Relaxed structures from a DFT study of O at the asymmetric 52.2° grain boundary (3 -4 0)/(2 -11 10) (Σ75) in fcc Ir

They can include metastable forms and reference structures, such as a clean host or a free molecule. Learned potentials proposed many of the starting structures, and made any amorphous part.

A form of the boundary (Ir239O8), relaxed in r2SCAN:
247
Lattice="9.8028 0 0.0036 2.2622 11.3109 0.0098 7.6748 -0.2545 31.9773" pbc="T T T"
Ir 8.483 0.265 0.192
Ir 9.243 4.036 0.221
Ir 9.993 7.807 0.196
Ir 7.35 8.335 0.546
Ir 5.844 0.787 0.572
Ir 6.602 4.566 0.56
Ir 4.708 8.867 0.941
Ir 3.208 1.321 0.97
Ir 3.952 5.083 0.95
Ir 10.365 1.836 1.347
Ir 11.127 5.62 1.335
Ir 11.88 9.398 1.347
Ir 7.729 2.382 1.726
Ir 8.485 6.136 1.733
Ir 9.241 9.921 1.708
Ir 5.1 2.91 2.122
Ir 5.831 6.671 2.101
Ir 6.6 10.447 2.109
Ir 2.434 3.417 2.488
Ir 3.193 7.216 2.466
Ir 3.95 10.983 2.493
Ir 8.842 0.199 2.925
Ir 9.62 3.947 2.906
Ir 10.363 7.737 2.88
Ir 7.7 8.272 3.213
Ir 6.224 0.73 3.276
Ir 6.985 4.48 3.312
Ir 4.322 4.993 3.63
Ir 3.576 1.255 3.652
Ir 5.082 8.796 3.681
Ir 11.496 5.553 4.006
Ir 10.71 1.745 4.112
Ir 12.261 9.309 4.051
Ir 8.871 6.036 4.418
Ir 9.63 9.83 4.404
Ir 8.096 2.296 4.451
Ir 5.457 2.832 4.837
Ir 6.206 6.599 4.765
Ir 6.99 10.418 4.79
Ir 3.587 7.116 5.085
Ir 4.382 10.903 5.14
Ir 2.801 3.333 5.202
Ir 9.217 0.034 5.645
Ir 10.018 3.876 5.604
Ir 10.772 7.656 5.61
Ir 8.156 8.072 5.771
Ir 7.349 4.482 5.935
Ir 6.568 0.672 5.951
Ir 3.912 1.221 6.335
Ir 4.682 4.885 6.254
Ir 5.666 8.865 6.383
Ir 11.935 5.439 6.591
Ir 11.04 1.744 6.883
Ir 9.659 9.725 7.013
Ir 9.313 6.029 7.176
Ir 13.247 10.347 7.445
O 5.048 6.31 7.576
Ir 3.612 7.745 7.566
O 7.392 1.528 7.676
O 4.481 3.699 7.875
O 7.186 4.124 7.863
Ir 7.26 10.838 7.893
Ir 8.934 3.259 7.958
Ir 7.609 8.219 8.187
Ir 8.887 0.256 8.321
Ir 11.399 8.856 8.627
Ir 12.278 3.5 8.726
Ir 2.788 0.788 8.818
Ir 11.692 6.238 8.888
Ir 5.35 9.316 9.028
Ir 5.784 6.66 9.348
Ir 6.378 1.291 9.442
Ir 5.919 3.971 9.358
Ir 9.13 9.925 9.608
Ir 9.454 7.209 9.719
Ir 9.935 4.597 9.837
Ir 10.323 1.943 9.856
Ir 12.905 10.526 10.074
Ir 13.267 7.786 10.3
Ir 3.81 5.129 10.419
Ir 4.194 2.401 10.478
Ir 6.838 11.026 10.575
Ir 7.604 5.63 10.848
Ir 7.243 8.339 10.777
Ir 7.958 2.981 10.866
Ir 8.369 0.315 11.066
Ir 11.01 8.904 11.265
Ir 11.757 3.528 11.504
Ir 11.374 6.212 11.472
Ir 12.121 0.829 11.59
Ir 4.966 9.469 11.77
Ir 5.364 6.774 11.929
Ir 5.727 4.077 12.012
Ir 6.1 1.392 12.094
Ir 8.753 10.025 12.295
Ir 9.107 7.318 12.413
Ir 9.486 4.629 12.511
Ir 9.868 1.952 12.596
Ir 12.482 10.571 12.772
Ir 12.895 7.891 12.972
Ir 13.273 5.194 13.088
Ir 3.832 2.494 13.163
Ir 6.485 11.129 13.285
Ir 6.86 8.445 13.46
Ir 7.233 5.733 13.562
Ir 7.609 3.043 13.656
Ir 7.99 0.374 13.803
Ir 10.62 8.987 13.945
Ir 10.992 6.301 14.102
Ir 11.387 3.602 14.183
Ir 11.755 0.91 14.297
Ir 14.399 9.549 14.455
Ir 4.981 6.859 14.599
Ir 5.351 4.155 14.699
Ir 5.73 1.464 14.831
Ir 8.367 10.097 14.976
Ir 8.742 7.405 15.098
Ir 9.128 4.706 15.198
Ir 9.506 2.02 15.313
Ir 12.134 10.644 15.483
Ir 12.505 7.962 15.636
Ir 12.891 5.267 15.741
Ir 13.268 2.569 15.836
Ir 3.843 -0.115 15.987
Ir 6.483 8.513 16.142
Ir 6.86 5.815 16.237
Ir 7.247 3.12 16.343
Ir 7.618 0.437 16.495
Ir 10.246 9.061 16.665
Ir 10.624 6.376 16.78
Ir 11.01 3.677 16.881
Ir 11.385 0.985 17.002
Ir 14.022 9.618 17.147
Ir 14.4 6.927 17.279
Ir 14.77 4.223 17.379
Ir 5.352 1.533 17.524
Ir 7.997 10.172 17.682
Ir 8.364 7.48 17.795
Ir 8.76 4.781 17.876
Ir 9.131 2.095 18.033
Ir 11.761 10.708 18.176
Ir 12.143 8.039 18.322
Ir 12.518 5.349 18.416
Ir 12.892 2.637 18.518
Ir 13.267 -0.047 18.693
Ir 15.919 8.588 18.815
Ir 6.479 5.887 18.89
Ir 6.857 3.191 19.006
Ir 7.27 0.51 19.206
Ir 9.883 9.13 19.382
Ir 10.265 6.453 19.468
Ir 10.645 3.763 19.566
Ir 10.998 1.057 19.683
Ir 13.651 9.69 19.885
Ir 14.387 4.308 20.049
Ir 14.024 7.004 19.967
Ir 14.785 1.613 20.208
Ir 7.631 10.253 20.388
Ir 8.378 4.87 20.506
Ir 7.994 7.553 20.474
Ir 8.741 2.177 20.713
Ir 11.382 10.767 20.913
Ir 12.147 5.452 21.13
Ir 11.794 8.1 21.112
Ir 12.509 2.743 21.201
Ir 12.914 0.056 21.403
Ir 15.558 8.681 21.501
Ir 15.942 5.953 21.559
Ir 6.484 3.296 21.678
Ir 6.847 0.556 21.904
Ir 9.817 6.485 22.141
Ir 9.428 9.138 22.123
Ir 10.297 3.872 22.26
Ir 10.621 1.156 22.371
Ir 13.374 9.791 22.536
Ir 13.968 4.422 22.63
Ir 13.833 7.111 22.62
Ir 14.401 1.766 22.95
Ir 8.059 4.843 23.091
Ir 16.964 10.293 23.16
Ir 7.474 7.582 23.252
Ir 8.352 2.226 23.352
Ir 10.864 10.826 23.657
Ir 12.143 2.863 23.791
Ir 10.818 7.822 24.021
Ir 12.492 0.244 24.086
O 12.565 6.958 24.115
O 15.271 7.383 24.103
O 12.359 9.554 24.302
Ir 16.139 3.337 24.413
O 14.703 4.772 24.402
Ir 6.504 0.735 24.533
Ir 10.438 5.053 24.802
Ir 10.093 1.356 24.966
Ir 8.712 9.338 25.095
Ir 7.817 5.643 25.387
Ir 14.085 2.216 25.595
Ir 15.84 9.861 25.643
Ir 15.069 6.196 25.724
Ir 12.403 6.6 26.043
Ir 13.183 10.41 26.028
Ir 11.596 3.01 26.207
Ir 10.535 11.048 26.334
Ir 8.98 3.425 26.369
Ir 9.733 7.206 26.374
Ir 15.37 0.179 26.838
Ir 16.95 7.749 26.777
Ir 16.164 3.966 26.893
Ir 14.294 8.25 27.141
Ir 12.762 0.664 27.188
Ir 13.545 4.483 27.213
Ir 11.655 8.786 27.528
Ir 10.121 1.252 27.574
Ir 10.881 5.046 27.56
Ir 7.49 1.773 27.927
Ir 9.042 9.337 27.866
Ir 8.255 5.529 27.973
Ir 14.669 2.286 28.298
Ir 15.429 6.089 28.349
Ir 16.176 9.827 28.326
Ir 12.766 6.601 28.666
Ir 13.527 10.352 28.702
Ir 12.052 2.81 28.766
Ir 9.388 3.344 29.099
Ir 10.131 7.135 29.072
Ir 10.909 10.883 29.053
Ir 15.802 0.098 29.486
Ir 16.559 3.866 29.513
Ir 17.318 7.665 29.49
Ir 13.151 0.635 29.869
Ir 13.92 4.411 29.878
Ir 14.651 8.172 29.857
Ir 11.266 4.946 30.245
Ir 10.51 1.161 30.27
Ir 12.022 8.7 30.252
Ir 7.872 1.683 30.631
Ir 8.624 5.462 30.643
Ir 9.387 9.246 30.631
Ir 15.043 2.215 31.037
Ir 15.799 5.999 31.028
Ir 16.543 9.761 31.008
Ir 12.401 2.747 31.433
Ir 13.15 6.515 31.419
Ir 13.907 10.295 31.406
Ir 9.758 3.275 31.782
Ir 10.509 7.046 31.758
Ir 11.269 10.817 31.786

A form of the boundary (Ir239O8), relaxed in r2SCAN:
247
Lattice="9.8028 0 0.0081 2.2622 11.3109 0.0114 7.6622 -0.2553 31.98" pbc="T T T"
Ir 8.483 0.265 0.192
Ir 9.243 4.036 0.221
Ir 9.993 7.807 0.196
Ir 7.35 8.335 0.545
Ir 5.844 0.787 0.572
Ir 6.602 4.566 0.559
Ir 4.708 8.867 0.941
Ir 3.208 1.321 0.97
Ir 3.952 5.083 0.95
Ir 11.127 5.62 1.34
Ir 10.365 1.836 1.352
Ir 11.88 9.398 1.351
Ir 7.729 2.382 1.726
Ir 8.485 6.136 1.733
Ir 9.241 9.921 1.708
Ir 5.1 2.91 2.122
Ir 5.831 6.671 2.101
Ir 6.6 10.447 2.109
Ir 2.434 3.417 2.489
Ir 3.193 7.216 2.466
Ir 3.95 10.983 2.493
Ir 8.843 0.199 2.925
Ir 9.62 3.947 2.906
Ir 10.363 7.737 2.88
Ir 7.699 8.272 3.213
Ir 6.224 0.73 3.276
Ir 6.985 4.48 3.312
Ir 4.322 4.993 3.63
Ir 3.575 1.255 3.652
Ir 5.082 8.796 3.681
Ir 11.496 5.553 4.01
Ir 10.71 1.745 4.117
Ir 12.261 9.309 4.056
Ir 8.871 6.036 4.418
Ir 9.63 9.829 4.404
Ir 8.096 2.296 4.45
Ir 5.457 2.832 4.837
Ir 6.206 6.599 4.766
Ir 6.99 10.418 4.79
Ir 3.586 7.116 5.086
Ir 4.382 10.903 5.14
Ir 2.801 3.333 5.202
Ir 9.217 0.034 5.644
Ir 10.018 3.876 5.605
Ir 10.771 7.656 5.609
Ir 8.156 8.072 5.771
Ir 7.349 4.482 5.935
Ir 6.568 0.672 5.95
Ir 3.912 1.22 6.335
Ir 4.682 4.886 6.254
Ir 5.667 8.867 6.383
Ir 11.935 5.439 6.596
Ir 11.037 1.745 6.89
Ir 9.659 9.726 7.012
Ir 9.313 6.029 7.176
Ir 13.248 10.347 7.449
O 5.05 6.31 7.575
Ir 3.615 7.745 7.567
O 7.395 1.529 7.676
O 4.481 3.7 7.876
O 7.187 4.128 7.864
Ir 7.261 10.838 7.892
Ir 8.931 3.259 7.959
Ir 7.61 8.22 8.187
Ir 8.888 0.255 8.322
Ir 11.401 8.855 8.63
Ir 12.279 3.501 8.73
Ir 2.789 0.789 8.818
Ir 11.693 6.239 8.892
Ir 5.351 9.317 9.028
Ir 5.785 6.661 9.348
Ir 6.379 1.291 9.441
Ir 5.919 3.971 9.358
Ir 9.132 9.926 9.607
Ir 9.456 7.21 9.719
Ir 9.936 4.598 9.837
Ir 10.324 1.944 9.858
Ir 12.906 10.526 10.078
Ir 13.268 7.786 10.305
Ir 3.811 5.13 10.419
Ir 4.195 2.401 10.477
Ir 6.839 11.027 10.575
Ir 7.605 5.63 10.847
Ir 7.244 8.339 10.777
Ir 7.959 2.982 10.865
Ir 8.37 0.316 11.065
Ir 11.011 8.905 11.269
Ir 11.758 3.529 11.508
Ir 11.375 6.213 11.476
Ir 12.122 0.829 11.595
Ir 4.968 9.469 11.77
Ir 5.365 6.774 11.929
Ir 5.728 4.078 12.011
Ir 6.102 1.393 12.093
Ir 8.755 10.025 12.294
Ir 9.108 7.319 12.412
Ir 9.487 4.629 12.51
Ir 9.87 1.952 12.6
Ir 12.483 10.572 12.776
Ir 12.896 7.891 12.976
Ir 13.274 5.195 13.092
Ir 3.833 2.494 13.163
Ir 6.486 11.129 13.285
Ir 6.861 8.445 13.46
Ir 7.234 5.733 13.562
Ir 7.61 3.044 13.655
Ir 7.991 0.374 13.802
Ir 10.622 8.987 13.945
Ir 10.993 6.301 14.107
Ir 11.388 3.602 14.187
Ir 11.756 0.91 14.301
Ir 14.4 9.549 14.459
Ir 4.982 6.859 14.599
Ir 5.352 4.155 14.699
Ir 5.731 1.464 14.831
Ir 8.368 10.098 14.976
Ir 8.743 7.405 15.097
Ir 9.129 4.706 15.197
Ir 9.507 2.021 15.317
Ir 12.135 10.645 15.487
Ir 12.506 7.962 15.64
Ir 12.893 5.267 15.745
Ir 13.269 2.569 15.84
Ir 3.844 -0.114 15.987
Ir 6.484 8.513 16.142
Ir 6.861 5.815 16.237
Ir 7.248 3.12 16.342
Ir 7.619 0.438 16.495
Ir 10.247 9.062 16.665
Ir 10.625 6.376 16.785
Ir 11.011 3.678 16.885
Ir 11.386 0.985 17.006
Ir 14.023 9.618 17.151
Ir 14.401 6.927 17.283
Ir 14.771 4.223 17.383
Ir 5.353 1.533 17.523
Ir 7.998 10.172 17.681
Ir 8.365 7.48 17.795
Ir 8.761 4.781 17.875
Ir 9.132 2.095 18.037
Ir 11.763 10.708 18.18
Ir 12.144 8.039 18.327
Ir 12.52 5.349 18.42
Ir 12.893 2.637 18.522
Ir 13.268 -0.047 18.697
Ir 15.921 8.589 18.819
Ir 6.48 5.888 18.89
Ir 6.858 3.191 19.006
Ir 7.271 0.511 19.206
Ir 9.884 9.13 19.382
Ir 10.267 6.453 19.472
Ir 10.646 3.764 19.57
Ir 10.999 1.057 19.688
Ir 13.652 9.69 19.889
Ir 14.025 7.005 19.971
Ir 14.388 4.308 20.053
Ir 14.786 1.613 20.212
Ir 7.632 10.253 20.387
Ir 8.379 4.87 20.506
Ir 7.996 7.554 20.474
Ir 8.742 2.178 20.713
Ir 11.384 10.767 20.917
Ir 12.148 5.452 21.135
Ir 11.794 8.101 21.117
Ir 12.51 2.743 21.205
Ir 12.915 0.056 21.407
Ir 15.559 8.681 21.505
Ir 15.943 5.953 21.563
Ir 6.485 3.296 21.677
Ir 6.848 0.557 21.904
Ir 9.818 6.485 22.145
Ir 9.429 9.139 22.124
Ir 10.298 3.872 22.263
Ir 10.622 1.156 22.375
Ir 13.375 9.791 22.541
Ir 13.969 4.422 22.634
Ir 13.834 7.111 22.624
Ir 14.403 1.766 22.954
Ir 8.061 4.844 23.09
Ir 16.965 10.293 23.164
Ir 7.475 7.582 23.252
Ir 8.353 2.227 23.352
Ir 10.865 10.827 23.66
Ir 12.144 2.863 23.795
Ir 10.822 7.823 24.023
Ir 12.493 0.244 24.09
O 12.567 6.955 24.118
O 15.273 7.382 24.106
O 12.359 9.553 24.306
Ir 16.139 3.337 24.415
O 14.704 4.772 24.407
Ir 6.505 0.735 24.533
Ir 10.441 5.053 24.806
Ir 10.094 1.356 24.97
Ir 8.716 9.338 25.092
Ir 7.819 5.643 25.386
Ir 14.087 2.216 25.598
Ir 15.842 9.862 25.647
Ir 15.071 6.197 25.728
Ir 12.404 6.6 26.047
Ir 13.185 10.411 26.032
Ir 11.598 3.011 26.211
Ir 10.537 11.049 26.338
Ir 8.983 3.426 26.373
Ir 9.736 7.207 26.377
Ir 15.372 0.179 26.842
Ir 16.953 7.749 26.78
Ir 16.167 3.966 26.896
Ir 14.297 8.251 27.145
Ir 12.764 0.664 27.192
Ir 13.548 4.483 27.216
Ir 11.657 8.786 27.532
Ir 10.124 1.253 27.578
Ir 10.883 5.047 27.564
Ir 7.493 1.773 27.926
Ir 9.044 9.337 27.865
Ir 8.258 5.529 27.972
Ir 14.671 2.287 28.301
Ir 16.178 9.828 28.33
Ir 15.432 6.089 28.352
Ir 12.769 6.602 28.67
Ir 13.53 10.352 28.706
Ir 12.054 2.811 28.769
Ir 9.391 3.345 29.102
Ir 10.133 7.135 29.076
Ir 10.911 10.884 29.057
Ir 15.804 0.099 29.489
Ir 16.561 3.867 29.516
Ir 17.32 7.666 29.493
Ir 13.154 0.635 29.873
Ir 13.923 4.411 29.881
Ir 14.654 8.172 29.86
Ir 11.269 4.946 30.249
Ir 10.513 1.161 30.274
Ir 12.024 8.701 30.256
Ir 7.874 1.684 30.631
Ir 8.626 5.462 30.642
Ir 9.389 9.247 30.63
Ir 15.046 2.216 31.041
Ir 15.802 6 31.032
Ir 16.546 9.761 31.012
Ir 12.404 2.747 31.437
Ir 13.152 6.516 31.423
Ir 13.91 10.295 31.41
Ir 9.76 3.275 31.786
Ir 10.511 7.046 31.761
Ir 11.271 10.817 31.79
